Relaxed crystal structures

BiScO4 (P-421m), relaxed in r2SCAN:
{"group": "P-42_1m", "cell": {"a": 4.858, "c": 6.584}, "sites": [["Bi", "2c", 0, 0.5, 0.131], ["Sc", "2c", 0, 0.5, 0.6179], ["O", "4e", 0.1916, 0.6916, 0.8774], ["O", "4e", 0.1948, 0.6948, 0.3717]]}
